Relaxed structures: Fd-3m MgAl2O4(110) on R3m BaTiO3(11-20)

1 cell of MgAl2O4(110) on 2 of BaTiO3(11-20), with [1-10] along [1-102]; the film is strained by −0.5% and −0.8% in the plane and +0.5% along its normal. The learned potential PET-MAD placed the film on the substrate, for up to three pairs of terminations. DFT then relaxed up to 6 Å on each side of the interface, with the rest of the substrate held and the rest of the film rigid, and the same atoms of each slab alone.

The interface (28 Al, 14 Ba, 14 Mg, 98 O and 14 Ti atoms), relaxed in r2SCAN+rVV10:
168
Lattice="0.0153 5.6645 0 -8.0031 0 0 0 0 53.76" pbc="T T F"
O -6.028 4.232 7.023
O -2.026 4.232 7.023
Ba -4.006 5.642 8.056
Ba -0.004 5.642 8.056
O -4.043 2.667 8.199
O -0.041 2.667 8.199
Ti -5.999 3.031 8.279
Ti -1.997 3.031 8.279
O -6.046 1.244 9.539
O -2.044 1.244 9.539
O -6.033 4.158 9.69
O -2.031 4.158 9.69
Ti -5.945 0.079 10.997
Ti -1.943 0.079 10.997
O -4.062 5.612 11.001
O -0.061 5.612 11.001
Ba -3.997 2.823 11.053
Ba 0.005 2.823 11.053
O -6.042 1.338 12.418
O -2.04 1.338 12.418
O -6.034 4.17 12.454
O -2.033 4.17 12.454
O -4.062 2.771 13.849
O -0.06 2.771 13.849
Ti -5.956 2.886 13.849
Ti -1.955 2.886 13.849
Ba -3.989 5.661 13.849
Ba 0.013 5.661 13.849
O -6.034 4.17 15.245
O -2.033 4.17 15.245
O -6.042 1.338 15.28
O -2.04 1.338 15.28
Ti -5.964 0.054 16.676
Ti -1.962 0.054 16.676
Ba -3.997 2.829 16.676
Ba 0.005 2.829 16.676
O -4.054 5.604 16.676
O -0.053 5.604 16.676
O -6.042 1.338 18.072
O -2.04 1.338 18.072
O -6.034 4.17 18.107
O -2.033 4.17 18.107
O -4.062 2.771 19.503
O -0.06 2.771 19.503
Ti -5.956 2.886 19.503
Ti -1.955 2.886 19.503
Ba -3.989 5.661 19.503
Ba 0.013 5.661 19.503
O -6.034 1.327 20.94
O -6.034 4.159 20.878
O -2.034 4.156 20.901
O -2.049 1.34 20.956
Ti -1.993 0.076 22.337
Ba -7.99 2.798 22.315
Ba -4.007 2.822 22.313
O -4.033 5.584 22.329
O -0.085 5.604 22.333
Ti -5.918 0.045 22.352
O -6.009 1.298 23.727
O -6.05 4.141 23.675
O -2.064 1.308 23.787
O -2.011 4.153 23.779
Ba 0.001 5.513 24.988
O -4.009 2.79 25.148
O -0.044 2.668 25.229
Ti -5.902 2.928 25.156
Ti -2.086 2.943 25.159
Ba -4.039 0.007 25.483
O -6.107 4.263 26.36
O -1.937 4.285 26.523
O -6.18 1.583 26.587
O -1.824 1.729 26.809
Al -7.904 2.021 26.943
O -0.087 0.609 28.133
Mg -4.97 1.916 28.147
Al -2.047 3.336 28.149
Mg -6.855 4.748 28.107
O -3.805 0.391 28.176
O -0.066 3.212 28.225
Al -2.004 0.552 28.255
O -3.823 3.384 28.31
O -2.009 4.761 29.357
O -1.81 1.934 29.453
Al -3.971 4.74 29.509
Al -7.958 1.936 29.659
O -6.084 1.926 29.743
O -5.856 4.766 29.739
O -4.059 0.354 31.009
Al -5.948 0.511 31.024
O -7.863 0.661 31.031
Mg -2.971 1.938 31.016
O -7.852 3.202 31.042
Al -5.939 3.352 31.028
O -4.056 3.512 31.045
Mg -0.972 4.762 31.009
O -6.064 1.935 32.298
O -5.846 4.766 32.298
Al -7.959 1.934 32.455
Al -3.95 4.766 32.455
O -1.852 1.933 32.612
O -2.054 4.767 32.612
O -3.858 0.364 33.887
Al -1.961 0.517 33.887
O -0.063 0.671 33.887
Mg -4.967 1.935 33.887
O -0.055 3.197 33.887
Al -1.953 3.35 33.887
O -3.852 3.502 33.887
Mg -6.942 4.765 33.888
O -1.852 1.933 35.163
O -2.054 4.767 35.163
Al -7.959 1.934 35.32
Al -3.95 4.766 35.319
O -6.063 1.935 35.476
O -5.846 4.765 35.476
O -4.064 0.365 36.751
Al -5.963 0.517 36.751
O -7.861 0.67 36.751
Mg -2.948 1.933 36.752
O -7.852 3.196 36.751
Al -5.955 3.35 36.751
O -4.057 3.504 36.751
Mg -0.958 4.767 36.752
O -6.064 1.935 38.027
O -5.846 4.766 38.027
Al -7.959 1.934 38.184
Al -3.95 4.766 38.184
O -1.852 1.933 38.34
O -2.054 4.767 38.34
O -3.858 0.364 39.615
Al -1.961 0.517 39.616
O -0.063 0.671 39.616
Mg -4.967 1.935 39.616
O -0.055 3.197 39.615
Al -1.953 3.35 39.616
O -3.852 3.502 39.615
Mg -6.942 4.765 39.616
O -1.852 1.933 40.891
O -2.054 4.767 40.891
Al -7.959 1.934 41.048
Al -3.95 4.766 41.048
O -6.063 1.935 41.205
O -5.846 4.765 41.205
Mg -3.033 1.929 42.417
O -7.857 3.215 42.408
O -4.086 0.351 42.488
Al -5.955 0.511 42.496
O -7.854 0.655 42.458
Al -5.931 3.359 42.483
O -4.057 3.529 42.469
Mg -0.985 4.775 42.517
O -6.092 1.944 43.782
Al -7.951 1.956 43.758
O -5.881 4.769 43.8
O -1.82 1.853 43.915
Al -4.013 4.821 44.029
O -2.05 4.823 44.181
Al -2.085 3.236 45.117
O -0.232 3.275 45.071
O -3.821 3.45 45.214
O -3.852 0.478 45.332
Al -2.07 0.647 45.263
O -0.019 0.544 45.492
Mg -5.024 2.019 45.543
Mg -6.838 4.531 45.49
Al -7.982 2.079 46.412
O -1.78 2.013 46.536
O -6.437 2.765 46.752

The strained slab of Fd-3m MgAl2O4(110) alone (28 Al, 14 Mg and 56 O atoms), relaxed in r2SCAN+rVV10:
98
Lattice="0.0153 5.6645 0 -8.0031 0 0 0 0 33.6" pbc="T T F"
O -6.446 2.756 6.787
O -1.784 2.007 7.008
Al -7.99 2.078 7.133
Mg -5.029 2.014 7.991
O -0.022 0.553 8.083
Mg -6.841 4.526 8.052
O -3.862 0.474 8.219
Al -2.082 0.643 8.285
O -3.828 3.445 8.326
Al -2.095 3.229 8.425
O -0.237 3.269 8.474
O -2.057 4.816 9.366
Al -4.019 4.812 9.516
O -1.831 1.852 9.63
O -5.888 4.759 9.747
Al -7.956 1.939 9.777
O -6.093 1.936 9.764
Mg -0.988 4.765 11.031
O -4.09 0.343 11.058
Al -5.96 0.505 11.053
O -7.858 0.647 11.089
Mg -3.036 1.921 11.135
O -7.861 3.202 11.133
Al -5.938 3.35 11.065
O -4.062 3.521 11.076
O -6.068 1.927 12.347
O -5.85 4.758 12.347
Al -7.963 1.926 12.504
Al -3.954 4.758 12.504
O -1.856 1.925 12.66
O -2.058 4.759 12.661
O -3.862 0.356 13.935
Al -1.965 0.509 13.936
O -0.068 0.663 13.936
Mg -4.971 1.926 13.936
O -0.059 3.189 13.936
Al -1.957 3.341 13.936
O -3.856 3.494 13.935
Mg -6.946 4.757 13.936
O -1.856 1.925 15.211
O -2.058 4.759 15.211
Al -7.963 1.925 15.368
Al -3.954 4.758 15.368
O -6.067 1.927 15.525
O -5.85 4.757 15.525
O -4.068 0.357 16.8
Al -5.967 0.509 16.8
O -7.865 0.662 16.8
Mg -2.952 1.925 16.801
O -7.856 3.188 16.8
Al -5.959 3.342 16.8
O -4.061 3.495 16.8
Mg -0.962 4.759 16.8
O -6.068 1.927 18.076
O -5.85 4.758 18.076
Al -7.963 1.926 18.233
Al -3.954 4.758 18.233
O -1.856 1.925 18.389
O -2.058 4.759 18.389
O -3.862 0.356 19.664
Al -1.965 0.509 19.664
O -0.068 0.663 19.664
Mg -4.971 1.926 19.665
O -0.059 3.189 19.664
Al -1.957 3.341 19.664
O -3.856 3.494 19.664
Mg -6.946 4.757 19.665
O -1.856 1.925 20.94
O -2.058 4.759 20.94
Al -7.963 1.925 21.097
Al -3.954 4.758 21.097
O -6.067 1.927 21.253
O -5.85 4.757 21.253
O -4.09 0.343 22.537
Al -5.959 0.503 22.545
O -7.858 0.647 22.507
Mg -3.037 1.921 22.465
O -7.861 3.207 22.457
Al -5.935 3.351 22.532
O -4.061 3.521 22.518
Mg -0.989 4.767 22.565
Al -7.955 1.947 23.807
O -6.096 1.936 23.831
O -5.885 4.76 23.849
O -1.824 1.845 23.964
Al -4.017 4.813 24.078
O -2.054 4.815 24.23
O -0.236 3.267 25.119
Al -2.089 3.228 25.165
Al -2.074 0.639 25.312
O -3.825 3.442 25.262
O -3.856 0.47 25.381
O -0.024 0.536 25.54
Mg -6.842 4.523 25.539
Mg -5.028 2.011 25.592
Al -7.986 2.071 26.46
O -1.784 2.005 26.585
O -6.441 2.757 26.801
